Relaxed crystal structures

Mg4TeS3 (R3m), relaxed in r2SCAN+rVV10:
{"group": "R3m", "cell": {"a": 4.122, "c": 40.663}, "sites": [["Mg", "3a", 0, 0, 0], ["Mg", "3a", 0, 0, 0.2347], ["Mg", "3a", 0, 0, 0.4898], ["Mg", "3a", 0, 0, 0.7448], ["Te", "3a", 0, 0, 0.3029], ["S", "3a", 0, 0, 0.0601], ["S", "3a", 0, 0, 0.5499], ["S", "3a", 0, 0, 0.8049]]}

Ca4TeS3 (R3m), relaxed in r2SCAN+rVV10:
{"group": "R3m", "cell": {"a": 4.53, "c": 45.173}, "sites": [["Ca", "3a", 0, 0, 0], ["Ca", "3a", 0, 0, 0.2352], ["Ca", "3a", 0, 0, 0.4901], ["Ca", "3a", 0, 0, 0.7453], ["Te", "3a", 0, 0, 0.3025], ["S", "3a", 0, 0, 0.0603], ["S", "3a", 0, 0, 0.55], ["S", "3a", 0, 0, 0.8052]]}
